Relaxed structures from a DFT study of Al on Ga's site at the threading edge (a-type) dislocation in GaN (P63mc)

They can include metastable forms and reference structures, such as a clean host or a free molecule. Learned potentials proposed many of the starting structures, and made any amorphous part.

The defect in the dipole's cell (AlGa339N340, charge -1, net moment 1 μB), relaxed in r2SCAN:
680
Lattice="27.1075 0 -0.0001 1.6682 27.6389 -0.0003 0 0 10.3674" pbc="T T T"
Ga 19.482 0.188 0
Ga 22.84 0.228 -0.001
Ga 16.122 0.279 0
Ga 26.238 0.378 -0.001
Ga 12.721 0.477 0
Ga 2.539 0.553 -0.001
Ga 5.943 0.695 0
Ga 9.317 0.667 0
Ga 7.636 3.458 -0.001
Ga 13.75 17.232 0
Ga 4.518 17.372 -0.001
Ga 7.612 17.423 0
Ga 10.703 17.375 0.001
Ga 15.439 19.959 0.002
Ga 2.875 20.084 -0.001
Ga 12.341 20.1 0.001
Ga 6.03 20.167 0
Ga 9.195 20.172 0
Ga 21.13 22.314 0.041
Ga 24.725 22.526 0
Ga 17.565 22.555 0.002
Ga 7.615 22.907 -0.001
Ga 10.892 22.877 -0.001
Ga 19.439 25.125 0.005
Ga 22.847 25.102 0.005
Ga 16.013 25.338 0.002
Ga 26.28 25.279 0.001
Ga 2.576 25.457 0
Ga 12.625 25.53 0
Ga 5.946 25.588 -0.001
Ga 9.283 25.618 0
Ga 21.152 19.198 0.092
N 18.027 8.427 1.947
N 21.158 8.382 1.946
N 24.294 8.432 1.946
N 14.933 8.563 1.946
N 27.399 8.575 1.943
N 3.312 8.801 1.933
N 11.917 8.777 1.937
N 6.134 9.192 1.885
N 9.093 9.169 1.889
N 19.625 11.176 1.938
N 22.692 11.175 1.937
N 16.586 11.307 1.94
N 25.737 11.305 1.938
N 1.623 11.537 1.937
N 13.597 11.528 1.939
N 4.561 11.828 1.922
N 10.664 11.813 1.924
N 7.617 11.939 1.918
N 21.156 13.922 1.925
N 18.142 14.033 1.931
N 24.176 14.021 1.929
N 15.174 14.284 1.939
N 27.148 14.281 1.937
N 3.02 14.523 1.934
N 12.199 14.519 1.936
N 6.071 14.658 1.933
N 9.157 14.656 1.933
N 19.671 16.716 1.9
N 22.643 16.697 1.91
N 16.749 17.035 1.938
N 25.567 17.019 1.933
N 1.456 17.243 1.939
N 13.757 17.251 1.941
N 4.514 17.383 1.94
N 7.613 17.431 1.941
N 10.708 17.387 1.942
N 21.16 19.471 1.891
N 18.415 19.77 1.918
N 23.898 19.753 1.926
N 26.893 19.947 1.938
N 15.419 19.972 1.942
N 2.883 20.085 1.944
N 12.332 20.104 1.946
N 6.032 20.164 1.947
N 9.192 20.171 1.948
N 19.483 0.166 1.967
N 22.838 0.201 1.966
N 16.126 0.253 1.968
N 26.235 0.344 1.963
N 12.725 0.445 1.967
N 2.537 0.518 1.964
N 9.318 0.643 1.971
N 5.942 0.67 1.97
N 17.843 2.915 1.962
N 21.154 2.888 1.961
N 24.483 2.947 1.96
N 14.503 3.03 1.963
N 0.748 3.084 1.961
N 11.102 3.231 1.968
N 4.166 3.271 1.966
N 7.636 3.445 1.982
N 19.53 5.625 1.956
N 22.786 5.632 1.955
N 16.27 5.696 1.958
N 26.063 5.717 1.956
N 12.973 5.847 1.961
N 2.277 5.878 1.959
N 9.577 6.119 1.971
N 5.686 6.152 1.969
N 21.135 22.309 2.003
N 17.56 22.534 1.967
N 24.731 22.502 1.964
N 14.185 22.743 1.959
N 28.122 22.696 1.956
N 4.331 22.831 1.956
N 7.614 22.891 1.956
N 10.889 22.862 1.958
N 19.441 25.104 1.976
N 22.847 25.08 1.975
N 26.281 25.247 1.965
N 16.014 25.309 1.967
N 2.576 25.424 1.961
N 12.625 25.505 1.965
N 5.944 25.562 1.962
N 9.282 25.595 1.964
Ga 19.492 2.017 2.591
Ga 22.828 2.048 2.591
Ga 16.151 2.103 2.592
Ga 26.198 2.181 2.591
Ga 12.764 2.292 2.594
Ga 2.495 2.358 2.593
Ga 5.928 2.533 2.597
Ga 9.337 2.506 2.597
Ga 21.158 4.729 2.59
Ga 17.881 4.757 2.59
Ga 24.444 4.786 2.59
Ga 0.658 4.919 2.589
Ga 14.584 4.872 2.59
Ga 4.05 5.112 2.592
Ga 11.212 5.074 2.593
Ga 7.648 5.318 2.632
Ga 16.432 7.534 2.592
Ga 19.577 7.464 2.592
Ga 22.741 7.47 2.591
Ga 25.896 7.553 2.591
Ga 1.898 7.699 2.59
Ga 13.334 7.674 2.592
Ga 4.906 7.91 2.588
Ga 10.322 7.885 2.59
Ga 21.158 10.214 2.591
Ga 18.068 10.261 2.592
Ga 24.252 10.266 2.591
Ga 15.021 10.402 2.591
Ga 27.308 10.412 2.59
Ga 3.195 10.638 2.585
Ga 12.029 10.619 2.587
Ga 6.114 10.976 2.585
Ga 9.111 10.96 2.586
Ga 19.622 12.998 2.587
Ga 22.692 12.997 2.587
Ga 16.589 13.14 2.589
Ga 25.733 13.136 2.587
Ga 1.606 13.379 2.586
Ga 13.612 13.373 2.587
Ga 4.579 13.638 2.589
Ga 10.643 13.627 2.59
Ga 7.614 13.737 2.589
Ga 21.15 15.727 2.579
Ga 24.189 15.839 2.581
Ga 18.129 15.854 2.583
Ga 15.185 16.13 2.587
Ga 27.135 16.124 2.585
Ga 3.022 16.35 2.589
Ga 12.196 16.348 2.591
Ga 6.074 16.476 2.59
Ga 9.15 16.475 2.591
Ga 19.71 18.522 2.558
Ga 22.601 18.505 2.557
Ga 16.852 18.882 2.587
Ga 25.461 18.862 2.586
Ga 1.373 19.077 2.588
Ga 13.838 19.088 2.591
Ga 4.476 19.212 2.589
Ga 10.746 19.218 2.591
Ga 7.613 19.26 2.59
Ga 19.211 21.486 2.576
Ga 23.076 21.462 2.575
Ga 26.497 21.749 2.578
Ga 15.801 21.779 2.581
Ga 2.711 21.909 2.585
Ga 12.502 21.932 2.586
Ga 5.987 21.995 2.587
Ga 9.242 22.004 2.588
Ga 21.139 24.175 2.592
Ga 24.607 24.331 2.588
Ga 17.678 24.368 2.589
Ga 28.025 24.523 2.588
Ga 14.274 24.578 2.589
Ga 4.289 24.666 2.589
Ga 7.618 24.729 2.59
Ga 10.932 24.701 2.59
Ga 22.832 26.94 2.591
Ga 19.459 26.965 2.592
Ga 26.235 27.084 2.591
Ga 16.055 27.154 2.592
Ga 2.537 27.259 2.591
Ga 5.934 27.408 2.591
Ga 9.292 27.446 2.592
Ga 12.653 27.353 2.592
Ga 7.607 8.427 2.706
N 21.159 4.745 4.548
N 17.885 4.772 4.549
N 24.442 4.805 4.547
N 0.651 4.941 4.548
N 16.44 7.53 4.538
N 19.58 7.465 4.539
N 22.739 7.473 4.538
N 25.888 7.552 4.535
N 1.877 7.69 4.529
N 13.353 7.662 4.532
N 4.87 7.886 4.517
N 10.355 7.86 4.521
N 7.604 8.158 4.507
N 18.063 10.249 4.533
N 21.158 10.206 4.532
N 24.256 10.255 4.532
N 15.014 10.384 4.533
N 27.314 10.395 4.53
N 3.202 10.62 4.526
N 12.021 10.598 4.528
N 6.126 10.941 4.503
N 9.097 10.922 4.505
N 19.614 12.981 4.524
N 22.698 12.982 4.524
N 16.573 13.117 4.528
N 25.749 13.115 4.525
N 13.596 13.349 4.531
N 1.622 13.357 4.529
N 4.593 13.617 4.521
N 10.628 13.604 4.523
N 7.613 13.718 4.518
N 21.148 15.702 4.51
N 18.11 15.825 4.517
N 24.209 15.81 4.511
N 15.173 16.105 4.53
N 27.146 16.101 4.528
N 3.033 16.332 4.53
N 12.185 16.329 4.532
N 6.078 16.463 4.53
N 9.146 16.461 4.531
N 22.632 18.449 4.472
N 19.677 18.467 4.469
N 25.457 18.838 4.526
N 16.855 18.856 4.529
N 1.371 19.063 4.536
N 13.84 19.072 4.539
N 4.477 19.206 4.538
N 10.746 19.209 4.539
N 7.614 19.255 4.539
N 2.709 21.92 4.548
N 5.987 22.005 4.547
N 9.244 22.011 4.548
N 19.493 2.039 4.556
N 16.15 2.127 4.556
N 22.829 2.074 4.554
N 26.198 2.213 4.553
N 12.763 2.322 4.559
N 2.494 2.391 4.557
N 9.335 2.528 4.568
N 5.927 2.555 4.568
N 14.589 4.89 4.551
N 4.044 5.136 4.556
N 11.216 5.097 4.558
N 7.642 5.323 4.593
N 19.197 21.508 4.565
N 23.089 21.488 4.559
N 15.801 21.786 4.554
N 26.497 21.76 4.55
N 12.504 21.938 4.55
N 21.139 24.186 4.574
N 17.675 24.399 4.561
N 24.609 24.366 4.558
N 14.272 24.602 4.556
N 28.026 24.554 4.553
N 4.291 24.69 4.552
N 7.619 24.748 4.553
N 10.932 24.719 4.554
N 19.458 26.989 4.563
N 22.833 26.964 4.562
N 26.238 27.12 4.555
N 16.051 27.185 4.559
N 2.539 27.294 4.555
N 5.936 27.435 4.558
N 12.649 27.379 4.559
N 9.291 27.468 4.559
Ga 19.482 0.188 5.184
Ga 22.84 0.228 5.183
Ga 16.122 0.279 5.184
Ga 26.238 0.378 5.183
Ga 12.721 0.477 5.184
Ga 2.539 0.553 5.183
Ga 5.943 0.695 5.184
Ga 9.316 0.667 5.184
Ga 17.842 2.934 5.181
Ga 21.155 2.906 5.181
Ga 24.484 2.971 5.18
Ga 0.749 3.115 5.18
Ga 14.501 3.055 5.181
Ga 4.168 3.307 5.18
Ga 11.099 3.263 5.181
Ga 7.636 3.458 5.183
Ga 19.531 5.632 5.18
Ga 22.786 5.641 5.179
Ga 16.272 5.703 5.178
Ga 26.062 5.728 5.176
Ga 2.277 5.889 5.17
Ga 12.974 5.854 5.173
Ga 9.563 6.141 5.169
Ga 5.701 6.179 5.168
Ga 18.026 8.418 5.182
Ga 21.158 8.377 5.181
Ga 24.294 8.425 5.181
Ga 14.934 8.546 5.182
Ga 27.397 8.56 5.18
Ga 3.307 8.776 5.177
Ga 11.921 8.751 5.18
Ga 6.163 9.136 5.155
Ga 9.06 9.111 5.158
Ga 19.621 11.162 5.182
Ga 22.695 11.163 5.182
Ga 16.575 11.288 5.182
Ga 25.748 11.288 5.181
Ga 1.634 11.514 5.178
Ga 13.585 11.503 5.179
Ga 4.58 11.8 5.174
Ga 10.644 11.783 5.175
Ga 7.616 11.913 5.173
Ga 21.155 13.903 5.179
Ga 18.128 14.012 5.18
Ga 24.19 14.001 5.18
Ga 15.157 14.261 5.179
Ga 27.163 14.259 5.178
Ga 3.036 14.502 5.18
Ga 12.182 14.496 5.181
Ga 6.077 14.642 5.18
Ga 9.149 14.639 5.18
Ga 19.658 16.684 5.188
Ga 22.655 16.663 5.173
Ga 16.74 17.014 5.178
Ga 25.574 17 5.177
Ga 1.462 17.225 5.182
Ga 13.75 17.232 5.184
Ga 4.518 17.372 5.183
Ga 7.612 17.423 5.183
Ga 10.703 17.375 5.184
Ga 18.449 19.742 5.189
Ga 23.862 19.728 5.177
Ga 26.872 19.938 5.182
Ga 15.439 19.96 5.184
Ga 2.874 20.084 5.183
Ga 12.341 20.1 5.185
Ga 6.03 20.167 5.184
Ga 9.195 20.172 5.184
Ga 21.133 22.313 5.222
Ga 24.726 22.526 5.183
Ga 17.564 22.555 5.185
Ga 28.116 22.719 5.181
Ga 14.191 22.761 5.182
Ga 4.329 22.85 5.182
Ga 7.615 22.907 5.183
Ga 10.892 22.877 5.183
Ga 19.439 25.125 5.189
Ga 22.847 25.102 5.189
Ga 16.013 25.338 5.186
Ga 26.28 25.279 5.185
Ga 2.576 25.457 5.183
Ga 12.625 25.53 5.184
Ga 5.946 25.588 5.183
Ga 9.282 25.618 5.183
Ga 21.159 19.205 5.3
N 22.837 0.201 7.15
N 26.235 0.344 7.147
N 2.537 0.518 7.148
N 17.843 2.915 7.145
N 21.154 2.888 7.144
N 24.483 2.947 7.144
N 14.504 3.03 7.147
N 0.748 3.084 7.145
N 19.53 5.625 7.14
N 22.786 5.632 7.139
N 16.27 5.696 7.141
N 26.063 5.717 7.14
N 12.973 5.847 7.145
N 2.277 5.878 7.143
N 18.027 8.428 7.131
N 21.158 8.383 7.13
N 24.294 8.433 7.129
N 14.933 8.563 7.129
N 27.399 8.574 7.127
N 3.312 8.801 7.117
N 11.917 8.777 7.121
N 6.134 9.192 7.069
N 9.093 9.169 7.072
N 19.625 11.178 7.122
N 22.69 11.178 7.121
N 16.587 11.309 7.124
N 25.737 11.305 7.122
N 1.623 11.537 7.12
N 13.597 11.528 7.122
N 4.561 11.828 7.105
N 10.664 11.813 7.108
N 7.617 11.939 7.101
N 21.153 13.929 7.109
N 18.145 14.041 7.114
N 24.177 14.02 7.112
N 15.173 14.284 7.122
N 27.147 14.281 7.12
N 3.02 14.523 7.118
N 12.199 14.519 7.12
N 6.071 14.658 7.116
N 9.157 14.656 7.117
N 22.647 16.694 7.09
N 19.67 16.768 7.114
N 16.744 17.031 7.118
N 25.567 17.019 7.117
N 1.456 17.243 7.122
N 13.757 17.251 7.125
N 4.514 17.383 7.124
N 7.613 17.431 7.125
N 10.708 17.387 7.125
N 21.134 19.432 7.102
N 18.441 19.73 7.122
N 23.891 19.751 7.108
N 26.891 19.947 7.121
N 15.426 19.969 7.125
N 2.882 20.085 7.128
N 12.335 20.104 7.13
N 6.032 20.164 7.131
N 9.193 20.171 7.131
N 24.732 22.502 7.148
N 14.187 22.741 7.143
N 28.123 22.696 7.14
N 4.331 22.831 7.139
N 7.614 22.891 7.14
N 10.889 22.861 7.141
N 26.281 25.246 7.148
N 2.576 25.424 7.144
N 12.626 25.504 7.148
N 5.944 25.562 7.146
N 9.282 25.595 7.148
N 19.483 0.165 7.151
N 16.127 0.252 7.151
N 12.726 0.444 7.151
N 9.318 0.642 7.155
N 5.942 0.67 7.154
N 11.102 3.23 7.152
N 4.166 3.271 7.15
N 7.637 3.445 7.166
N 9.577 6.118 7.155
N 5.686 6.152 7.152
N 21.139 22.299 7.185
N 17.565 22.525 7.151
N 19.442 25.1 7.16
N 22.847 25.078 7.159
N 16.016 25.306 7.151
Al 19.715 18.537 7.739
Ga 22.601 18.498 7.746
Ga 19.491 2.016 7.775
Ga 22.827 2.048 7.775
Ga 16.151 2.102 7.775
Ga 26.198 2.181 7.775
Ga 12.764 2.292 7.777
Ga 2.495 2.358 7.777
Ga 5.928 2.533 7.781
Ga 9.337 2.506 7.781
Ga 21.158 4.729 7.774
Ga 17.882 4.757 7.774
Ga 24.444 4.786 7.773
Ga 0.658 4.919 7.773
Ga 14.584 4.872 7.774
Ga 4.05 5.112 7.775
Ga 11.212 5.074 7.777
Ga 7.648 5.318 7.815
Ga 16.432 7.535 7.776
Ga 19.577 7.464 7.775
Ga 22.741 7.471 7.775
Ga 25.896 7.553 7.774
Ga 1.898 7.699 7.774
Ga 13.334 7.674 7.776
Ga 4.906 7.91 7.771
Ga 10.322 7.885 7.774
Ga 21.158 10.215 7.774
Ga 18.068 10.262 7.775
Ga 24.251 10.267 7.774
Ga 15.022 10.404 7.775
Ga 27.308 10.412 7.773
Ga 3.195 10.638 7.769
Ga 12.03 10.619 7.771
Ga 6.114 10.976 7.769
Ga 9.111 10.96 7.77
Ga 19.622 13.001 7.771
Ga 22.689 13.001 7.77
Ga 16.591 13.143 7.772
Ga 25.733 13.135 7.771
Ga 1.606 13.379 7.77
Ga 13.612 13.372 7.771
Ga 4.579 13.638 7.772
Ga 10.643 13.627 7.773
Ga 7.614 13.737 7.772
Ga 21.146 15.738 7.76
Ga 24.19 15.837 7.765
Ga 18.133 15.863 7.765
Ga 15.184 16.128 7.772
Ga 27.135 16.124 7.769
Ga 12.196 16.348 7.774
Ga 3.022 16.35 7.773
Ga 6.074 16.476 7.774
Ga 9.15 16.475 7.775
Ga 16.853 18.876 7.771
Ga 25.458 18.862 7.769
Ga 1.372 19.077 7.772
Ga 13.84 19.088 7.774
Ga 4.476 19.212 7.773
Ga 10.747 19.218 7.774
Ga 7.614 19.26 7.774
Ga 19.214 21.474 7.76
Ga 23.079 21.463 7.761
Ga 26.498 21.749 7.763
Ga 15.802 21.776 7.766
Ga 2.711 21.909 7.768
Ga 12.502 21.931 7.77
Ga 5.987 21.995 7.771
Ga 9.243 22.003 7.772
Ga 21.14 24.169 7.775
Ga 24.607 24.33 7.772
Ga 17.68 24.362 7.773
Ga 28.025 24.523 7.772
Ga 14.275 24.576 7.773
Ga 4.289 24.666 7.772
Ga 7.618 24.729 7.773
Ga 10.933 24.7 7.774
Ga 22.831 26.939 7.775
Ga 19.459 26.963 7.775
Ga 26.235 27.084 7.775
Ga 16.056 27.152 7.775
Ga 2.537 27.259 7.775
Ga 5.934 27.408 7.775
Ga 9.292 27.446 7.776
Ga 12.654 27.352 7.776
Ga 7.607 8.427 7.889
N 19.678 18.466 9.605
N 19.492 2.038 9.739
N 16.15 2.127 9.74
N 22.829 2.073 9.738
N 26.198 2.213 9.736
N 12.763 2.322 9.743
N 2.494 2.391 9.741
N 21.159 4.745 9.732
N 17.885 4.772 9.733
N 24.442 4.805 9.731
N 0.651 4.941 9.731
N 14.589 4.89 9.734
N 4.044 5.136 9.74
N 11.216 5.096 9.742
N 16.44 7.53 9.721
N 19.58 7.465 9.723
N 22.739 7.473 9.722
N 25.888 7.552 9.719
N 1.877 7.689 9.713
N 13.353 7.662 9.716
N 4.87 7.886 9.701
N 10.355 7.86 9.705
N 7.604 8.158 9.69
N 18.063 10.249 9.717
N 21.158 10.206 9.716
N 24.256 10.255 9.715
N 15.014 10.383 9.716
N 27.314 10.395 9.714
N 3.202 10.62 9.709
N 12.021 10.598 9.712
N 6.126 10.941 9.686
N 9.097 10.922 9.689
N 19.614 12.981 9.708
N 22.698 12.981 9.707
N 16.573 13.117 9.711
N 25.75 13.114 9.709
N 13.596 13.348 9.714
N 1.622 13.357 9.712
N 4.593 13.617 9.705
N 10.628 13.604 9.707
N 7.613 13.718 9.702
N 21.153 15.699 9.689
N 18.105 15.822 9.697
N 24.21 15.809 9.696
N 15.172 16.104 9.715
N 27.146 16.101 9.712
N 3.033 16.332 9.714
N 12.185 16.329 9.716
N 6.078 16.463 9.714
N 9.146 16.461 9.714
N 22.64 18.443 9.659
N 25.457 18.838 9.709
N 16.853 18.852 9.714
N 1.371 19.063 9.719
N 13.84 19.072 9.722
N 4.477 19.206 9.722
N 10.746 19.209 9.723
N 7.614 19.255 9.723
N 19.2 21.511 9.745
N 23.088 21.487 9.744
N 15.803 21.785 9.738
N 26.496 21.76 9.734
N 2.709 21.92 9.732
N 12.504 21.938 9.734
N 5.987 22.005 9.731
N 9.244 22.011 9.732
N 17.675 24.399 9.743
N 24.609 24.366 9.742
N 14.272 24.602 9.739
N 28.026 24.554 9.736
N 4.291 24.69 9.736
N 7.619 24.748 9.736
N 10.932 24.719 9.738
N 19.458 26.989 9.746
N 22.833 26.964 9.745
N 26.238 27.119 9.739
N 16.052 27.185 9.742
N 2.539 27.294 9.738
N 5.936 27.435 9.741
N 12.649 27.379 9.743
N 9.291 27.468 9.743
N 9.335 2.528 9.752
N 5.927 2.555 9.751
N 7.642 5.323 9.777
N 21.139 24.186 9.757
Ga 6.163 9.136 10.339
Ga 9.06 9.111 10.341
Ga 19.658 16.684 10.346
Ga 17.842 2.934 10.365
Ga 21.155 2.906 10.365
Ga 24.484 2.971 10.364
Ga 0.749 3.115 10.364
Ga 14.501 3.055 10.364
Ga 4.168 3.307 10.364
Ga 11.099 3.263 10.364
Ga 19.531 5.632 10.363
Ga 22.786 5.641 10.363
Ga 16.272 5.703 10.361
Ga 26.062 5.728 10.36
Ga 2.277 5.889 10.354
Ga 12.974 5.854 10.356
Ga 9.563 6.141 10.353
Ga 5.701 6.179 10.351
Ga 18.026 8.418 10.365
Ga 21.158 8.377 10.365
Ga 24.295 8.425 10.364
Ga 14.934 8.546 10.365
Ga 27.397 8.56 10.364
Ga 3.307 8.776 10.361
Ga 11.921 8.751 10.363
Ga 19.62 11.162 10.366
Ga 22.696 11.162 10.365
Ga 16.575 11.287 10.365
Ga 25.748 11.287 10.364
Ga 1.634 11.514 10.361
Ga 13.585 11.503 10.363
Ga 4.58 11.8 10.358
Ga 10.644 11.783 10.359
Ga 7.616 11.913 10.357
Ga 21.156 13.903 10.363
Ga 18.128 14.011 10.365
Ga 24.191 13.999 10.363
Ga 15.157 14.26 10.363
Ga 27.163 14.259 10.361
Ga 3.036 14.502 10.363
Ga 12.182 14.496 10.365
Ga 6.077 14.642 10.363
Ga 9.149 14.639 10.364
Ga 22.656 16.659 10.36
Ga 16.739 17.012 10.364
Ga 25.575 17 10.36
Ga 1.462 17.225 10.366
Ga 18.453 19.74 10.354
Ga 23.862 19.727 10.364
Ga 26.873 19.938 10.366
Ga 28.116 22.719 10.365
Ga 14.192 22.76 10.366
Ga 4.329 22.85 10.365
